Relaxed structures from a DFT study of the etch step (*Ge)2(*SiH)GeF + HF(g) + H2O(g) → (*Ge)2GeF2 + *SiH2 + H2O(g) (HF breaking the Ge-Si dimer bond, with H2O as the proton's relay) on Si0.5Ge0.5(100)-(2×1), with one H on each dimer atom

They can include metastable forms and reference structures, such as a clean host or a free molecule. Learned potentials proposed many of the starting structures, and made any amorphous part.

A slab (F2Ge28H26OSi28), relaxed in r2SCAN+rVV10 with the first 32 atoms held:
85
Lattice="11.0667 0 0 0 11.0667 0 0 0 25" pbc="T T F"
H 3.598 0.842 6.015
H 9.121 0.841 6.005
H 4.704 1.916 6.021
H 10.257 1.954 6.036
H 0.807 3.582 6.037
H 6.372 3.599 6.016
H 1.93 4.685 6.029
H 7.483 4.721 6.046
H 9.133 6.326 6.044
H 3.584 6.371 6
H 4.724 7.489 6.036
H 10.237 7.505 6.044
H 0.831 9.102 6.049
H 6.342 9.119 6.042
H 1.928 10.234 6.016
H 7.467 10.225 6.018
Ge 2.767 0 6.959
Ge 8.3 0 6.959
Si 0 2.767 6.959
Ge 5.533 2.767 6.959
Ge 2.767 5.533 6.959
Si 8.3 5.533 6.959
Si 0 8.3 6.959
Si 5.533 8.3 6.959
Si 1.383 1.383 8.343
Ge 6.917 1.383 8.343
Si 4.15 4.15 8.343
Ge 9.683 4.15 8.343
Si 1.383 6.917 8.343
Si 6.917 6.917 8.343
Ge 4.15 9.683 8.343
Ge 9.683 9.683 8.343
Si 2.732 2.805 9.675
Si 0.052 5.511 9.702
Ge 5.531 5.533 9.724
Ge 2.754 8.276 9.741
Si 8.257 8.304 9.685
Si 5.55 11.05 9.716
Ge 11.062 0.046 9.76
Ge 8.328 2.742 9.787
Ge 4.125 1.387 10.996
Ge 9.666 6.904 10.979
Si 1.377 4.128 11.13
Si 6.93 4.162 11.065
Si 1.396 9.702 11.051
Si 9.708 1.398 11.227
Ge 4.161 6.918 11.225
Ge 6.903 9.665 11.166
Si 8.274 5.554 12.349
Ge 5.536 2.783 12.394
Ge 11.053 8.325 12.358
Si 2.766 11.056 12.352
Si 0.047 2.758 12.559
Ge 2.733 5.487 12.624
Si 5.533 8.311 12.64
Ge 8.337 11.052 12.636
Si 1.457 1.288 13.811
Ge 9.667 4.253 13.815
Si 6.982 6.842 13.843
Si 4.076 9.779 13.836
Ge 1.284 6.988 13.924
Si 9.78 9.604 13.909
Ge 6.811 1.396 13.959
Ge 4.214 4.073 13.984
Si 4.958 0.451 15.142
Ge 7.773 3.355 15.058
Si 6.045 5.108 15.139
Si 10.522 6.056 15.132
Ge 8.793 7.782 15.118
Ge 2.259 8.879 15.118
Si 0.504 10.596 15.063
Ge 3.23 2.173 15.168
H 5.314 0.001 16.516
H 5.771 5.524 16.541
H 10.86 5.642 16.524
H 8.372 8.152 16.548
H 0.16 11.01 16.456
H 2.743 2.503 16.58
H 2.656 8.54 16.564
F 8.42 2.995 16.704
F 5.369 2.825 17.255
H 5.98 2.306 17.803
H 7.816 1.988 17.942
O 7.124 1.552 18.477
H 7.283 1.819 19.386

A slab (F2Ge28H26OSi28), relaxed in r2SCAN+rVV10 with the first 32 atoms held:
85
Lattice="11.0667 0 0 0 11.0667 0 0 0 25" pbc="T T F"
H 3.598 0.842 6.015
H 9.121 0.841 6.005
H 4.704 1.916 6.021
H 10.257 1.954 6.036
H 0.807 3.582 6.037
H 6.372 3.599 6.016
H 1.93 4.685 6.029
H 7.483 4.721 6.046
H 9.133 6.326 6.044
H 3.584 6.371 6
H 4.724 7.489 6.036
H 10.237 7.505 6.044
H 0.831 9.102 6.049
H 6.342 9.119 6.042
H 1.928 10.234 6.016
H 7.467 10.225 6.018
Ge 2.767 0 6.959
Ge 8.3 0 6.959
Si 0 2.767 6.959
Ge 5.533 2.767 6.959
Ge 2.767 5.533 6.959
Si 8.3 5.533 6.959
Si 0 8.3 6.959
Si 5.533 8.3 6.959
Si 1.383 1.383 8.343
Ge 6.917 1.383 8.343
Si 4.15 4.15 8.343
Ge 9.683 4.15 8.343
Si 1.383 6.917 8.343
Si 6.917 6.917 8.343
Ge 4.15 9.683 8.343
Ge 9.683 9.683 8.343
Si 2.732 2.805 9.675
Si 0.053 5.511 9.701
Ge 5.531 5.533 9.724
Ge 2.754 8.276 9.741
Si 8.257 8.305 9.685
Si 5.55 11.05 9.716
Ge 11.062 0.045 9.76
Ge 8.328 2.741 9.787
Ge 4.126 1.388 10.997
Ge 9.667 6.904 10.978
Si 1.377 4.128 11.129
Si 6.929 4.16 11.065
Si 1.396 9.702 11.052
Si 9.708 1.398 11.227
Ge 4.161 6.919 11.225
Ge 6.904 9.666 11.166
Si 8.276 5.553 12.346
Ge 5.537 2.782 12.396
Ge 11.052 8.325 12.359
Si 2.767 11.055 12.352
Si 0.047 2.757 12.559
Ge 2.732 5.487 12.623
Si 5.532 8.314 12.64
Ge 8.337 11.053 12.638
Si 1.456 1.286 13.811
Ge 9.666 4.252 13.813
Si 6.983 6.844 13.837
Si 4.078 9.782 13.839
Ge 1.286 6.988 13.923
Si 9.781 9.605 13.911
Ge 6.809 1.395 13.964
Ge 4.208 4.071 13.984
Ge 7.774 3.353 15.059
Si 6.046 5.107 15.127
Si 10.523 6.054 15.129
Ge 8.794 7.779 15.115
Ge 2.26 8.88 15.118
Si 0.506 10.596 15.066
Si 4.959 0.452 15.152
Ge 3.226 2.172 15.171
H 5.313 -0.001 16.524
H 5.782 5.534 16.531
H 10.856 5.639 16.522
H 8.369 8.142 16.547
H 0.162 11.011 16.458
H 2.733 2.504 16.58
H 2.658 8.537 16.563
F 8.412 3.022 16.711
F 5.341 2.844 17.202
H 5.926 3.134 17.926
H 7.741 3.441 18.242
O 7.017 3.558 18.886
H 6.992 4.497 19.091

A slab (F2Ge28H26OSi28), relaxed in r2SCAN+rVV10 with the first 32 atoms held:
85
Lattice="11.0667 0 0 0 11.0667 0 0 0 25" pbc="T T F"
H 3.598 0.842 6.015
H 9.121 0.841 6.005
H 4.704 1.916 6.021
H 10.257 1.954 6.036
H 0.807 3.582 6.037
H 6.372 3.599 6.016
H 1.93 4.685 6.029
H 7.483 4.721 6.046
H 9.133 6.326 6.044
H 3.584 6.371 6
H 4.724 7.489 6.036
H 10.237 7.505 6.044
H 0.831 9.102 6.049
H 6.342 9.119 6.042
H 1.928 10.234 6.016
H 7.467 10.225 6.018
Ge 2.767 0 6.959
Ge 8.3 0 6.959
Si 0 2.767 6.959
Ge 5.533 2.767 6.959
Ge 2.767 5.533 6.959
Si 8.3 5.533 6.959
Si 0 8.3 6.959
Si 5.533 8.3 6.959
Si 1.383 1.383 8.343
Ge 6.917 1.383 8.343
Si 4.15 4.15 8.343
Ge 9.683 4.15 8.343
Si 1.383 6.917 8.343
Si 6.917 6.917 8.343
Ge 4.15 9.683 8.343
Ge 9.683 9.683 8.343
Si 2.729 2.805 9.674
Si 0.048 5.513 9.702
Ge 5.533 5.535 9.724
Ge 2.755 8.279 9.741
Si 8.257 8.301 9.687
Si 5.55 11.046 9.713
Ge 11.065 0.045 9.76
Ge 8.331 2.743 9.787
Ge 4.119 1.38 10.987
Ge 9.661 6.898 10.988
Si 1.37 4.13 11.127
Si 6.935 4.167 11.064
Si 1.4 9.705 11.054
Si 9.712 1.399 11.227
Ge 4.167 6.926 11.225
Ge 6.898 9.658 11.166
Ge 5.539 2.772 12.366
Si 8.27 5.554 12.371
Ge 11.057 8.323 12.355
Si 2.772 11.053 12.363
Si 0.045 2.761 12.568
Ge 2.724 5.499 12.607
Ge 8.336 11.047 12.622
Si 5.53 8.316 12.657
Si 1.456 1.288 13.818
Ge 9.66 4.243 13.837
Ge 6.813 1.395 13.933
Ge 4.208 4.071 13.933
Si 6.977 6.854 13.868
Ge 1.292 6.996 13.925
Si 9.786 9.613 13.896
Si 4.072 9.776 13.861
Si 4.976 0.454 15.135
Ge 3.25 2.181 15.144
Ge 7.759 3.331 15.073
Si 6.036 5.08 15.094
Si 10.538 6.051 15.13
Ge 8.817 7.783 15.104
Ge 2.253 8.884 15.138
Si 0.5 10.598 15.069
F 5.436 8.264 16.244
H 5.332 0.073 16.529
H 5.715 5.391 16.518
H 10.87 5.657 16.53
H 8.453 8.189 16.546
H 0.139 11.017 16.455
H 2.814 2.541 16.573
H 2.619 8.541 16.586
F 8.208 2.997 16.75
H 5.821 7.923 17.057
H 7.471 7.513 18.211
H 6.456 6.373 18.308
O 6.531 7.334 18.337

A slab (F2Ge28H26OSi28), relaxed in r2SCAN+rVV10 with the first 32 atoms held:
85
Lattice="11.0667 0 0 0 11.0667 0 0 0 25" pbc="T T F"
H 3.598 0.842 6.015
H 9.121 0.841 6.005
H 4.704 1.916 6.021
H 10.257 1.954 6.036
H 0.807 3.582 6.037
H 6.372 3.599 6.016
H 1.93 4.685 6.029
H 7.483 4.721 6.046
H 9.133 6.326 6.044
H 3.584 6.371 6
H 4.724 7.489 6.036
H 10.237 7.505 6.044
H 0.831 9.102 6.049
H 6.342 9.119 6.042
H 1.928 10.234 6.016
H 7.467 10.225 6.018
Ge 2.767 0 6.959
Ge 8.3 0 6.959
Si 0 2.767 6.959
Ge 5.533 2.767 6.959
Ge 2.767 5.533 6.959
Si 8.3 5.533 6.959
Si 0 8.3 6.959
Si 5.533 8.3 6.959
Si 1.383 1.383 8.343
Ge 6.917 1.383 8.343
Si 4.15 4.15 8.343
Ge 9.683 4.15 8.343
Si 1.383 6.917 8.343
Si 6.917 6.917 8.343
Ge 4.15 9.683 8.343
Ge 9.683 9.683 8.343
Si 2.729 2.809 9.673
Si 0.052 5.514 9.702
Ge 5.532 5.534 9.726
Ge 2.753 8.278 9.744
Si 8.258 8.299 9.685
Si 5.548 11.046 9.712
Ge 11.065 0.045 9.759
Ge 8.331 2.742 9.786
Ge 4.12 1.385 10.984
Ge 9.665 6.9 10.986
Si 1.385 4.143 11.131
Si 6.932 4.16 11.065
Si 1.391 9.699 11.059
Si 9.716 1.4 11.225
Ge 4.156 6.915 11.229
Ge 6.895 9.653 11.16
Ge 5.528 2.78 12.375
Si 8.282 5.542 12.359
Ge 11.053 8.317 12.37
Si 2.763 11.063 12.351
Si 0.056 2.774 12.554
Ge 2.73 5.502 12.646
Si 5.526 8.303 12.648
Ge 8.334 11.04 12.607
Si 1.457 1.306 13.807
Ge 9.68 4.247 13.832
Si 6.981 6.83 13.848
Si 4.057 9.773 13.839
Ge 6.826 1.393 13.912
Si 9.768 9.614 13.897
Ge 4.228 4.079 13.975
Ge 1.287 7.004 13.959
Si 4.976 0.458 15.099
Ge 7.796 3.308 15.057
Si 6.087 5.053 15.12
Ge 8.8 7.78 15.109
Ge 2.212 8.931 15.131
Si 0.47 10.638 15.051
Ge 3.245 2.184 15.158
Si 10.53 6.052 15.155
F 3.534 6.319 16.25
H 0.119 11.054 16.44
H 5.336 0.028 16.49
H 4.173 6.966 16.549
H 8.359 8.156 16.543
H 2.82 2.503 16.596
H 5.907 5.368 16.562
H 10.847 5.651 16.553
H 2.568 8.697 16.603
F 8.256 2.919 16.714
H 6.205 7.9 16.796
H 5.112 8.986 16.817
O 5.272 8.051 16.992

A slab (F2Ge28H24Si28), relaxed in r2SCAN+rVV10 with the first 32 atoms held:
82
Lattice="11.0667 0 0 0 11.0667 0 0 0 25" pbc="T T F"
H 3.598 0.842 6.015
H 9.121 0.841 6.005
H 4.704 1.916 6.021
H 10.257 1.954 6.036
H 0.807 3.582 6.037
H 6.372 3.599 6.016
H 1.93 4.685 6.029
H 7.483 4.721 6.046
H 9.133 6.326 6.044
H 3.584 6.371 6
H 4.724 7.489 6.036
H 10.237 7.505 6.044
H 0.831 9.102 6.049
H 6.342 9.119 6.042
H 1.928 10.234 6.016
H 7.467 10.225 6.018
Ge 2.767 0 6.959
Ge 8.3 0 6.959
Si 0 2.767 6.959
Ge 5.533 2.767 6.959
Ge 2.767 5.533 6.959
Si 8.3 5.533 6.959
Si 0 8.3 6.959
Si 5.533 8.3 6.959
Si 1.383 1.383 8.343
Ge 6.917 1.383 8.343
Si 4.15 4.15 8.343
Ge 9.683 4.15 8.343
Si 1.383 6.917 8.343
Si 6.917 6.917 8.343
Ge 4.15 9.683 8.343
Ge 9.683 9.683 8.343
Si 2.741 2.8 9.671
Si 0.034 5.517 9.704
Ge 5.528 5.538 9.725
Ge 2.752 8.28 9.741
Si 8.266 8.286 9.684
Si 5.544 11.064 9.714
Ge 11.065 0.045 9.762
Ge 8.336 2.738 9.787
Ge 4.138 1.407 11.023
Ge 9.644 6.883 11.025
Si 1.37 4.122 11.093
Si 6.937 4.164 11.056
Si 1.396 9.703 11.058
Ge 6.91 9.665 11.122
Si 9.715 1.398 11.234
Ge 4.156 6.923 11.226
Ge 5.563 2.823 12.42
Si 8.234 5.521 12.411
Ge 11.049 8.324 12.367
Si 2.77 11.064 12.361
Si 0.074 2.762 12.552
Ge 2.701 5.473 12.584
Si 5.551 8.34 12.605
Ge 8.343 11.013 12.605
Si 1.459 1.28 13.834
Ge 9.715 4.269 13.827
Si 4.081 9.772 13.826
Ge 6.793 1.342 13.908
Si 6.955 6.886 13.852
Ge 1.289 6.979 13.914
Si 9.792 9.607 13.924
Ge 4.189 4.107 13.957
Si 4.958 0.443 15.137
Ge 8.405 2.685 15.126
Ge 8.79 7.794 15.13
Ge 2.269 8.866 15.1
Si 0.522 10.581 15.09
Ge 3.246 2.19 15.156
Si 5.49 5.661 15.227
Si 10.533 6.077 15.157
F 9.596 1.521 15.704
H 4.54 6.638 15.832
H 6.215 4.976 16.327
H 5.335 0.029 16.517
H 10.874 5.656 16.545
H 2.682 8.514 16.538
H 0.257 10.917 16.512
H 2.821 2.526 16.593
H 8.374 8.162 16.561
F 7.874 3.307 16.664
